Relaxed crystal structures

ScAs5 (P21/m), relaxed in r2SCAN:
{"group": "P2_1/m", "cell": {"a": 5.085, "b": 9.815, "c": 5.537, "beta": 103.68}, "sites": [["Sc", "2e", 0.0027, 0.25, 0.1476], ["As", "2e", 0.7609, 0.25, 0.622], ["As", "4f", 0.2613, 0.0263, 0.9093], ["As", "4f", 0.3711, 0.0978, 0.5282]]}

ScSb5 (P21/m), relaxed in r2SCAN:
{"group": "P2_1/m", "cell": {"a": 5.847, "b": 10.172, "c": 6.104, "beta": 104.43}, "sites": [["Sc", "2e", 0.9726, 0.25, 0.1179], ["Sb", "2e", 0.7623, 0.25, 0.5898], ["Sb", "4f", 0.2487, 0.0286, 0.9262], ["Sb", "4f", 0.3116, 0.1021, 0.4949]]}

LaAs5 (P21/m), relaxed in r2SCAN:
{"group": "P2_1/m", "cell": {"a": 5.925, "b": 10.431, "c": 10.053, "beta": 105.09}, "sites": [["La", "2e", 0.091, 0.25, 0.4466], ["La", "2e", 0.1476, 0.25, 0.9903], ["As", "2e", 0.5524, 0.25, 0.3512], ["As", "2e", 0.6033, 0.25, 0.8758], ["As", "4f", 0.0672, 0.5348, 0.8453], ["As", "4f", 0.1394, 0.5445, 0.3835], ["As", "4f", 0.4548, 0.5819, 0.8199], ["As", "4f", 0.4946, 0.6004, 0.32]]}

ScP5 (P21/m), relaxed in r2SCAN:
{"group": "P2_1/m", "cell": {"a": 4.823, "b": 9.17, "c": 5.212, "beta": 103.18}, "sites": [["Sc", "2e", 0.0051, 0.25, 0.1535], ["P", "2e", 0.7373, 0.25, 0.6165], ["P", "4f", 0.278, 0.0273, 0.9044], ["P", "4f", 0.3824, 0.0949, 0.54]]}
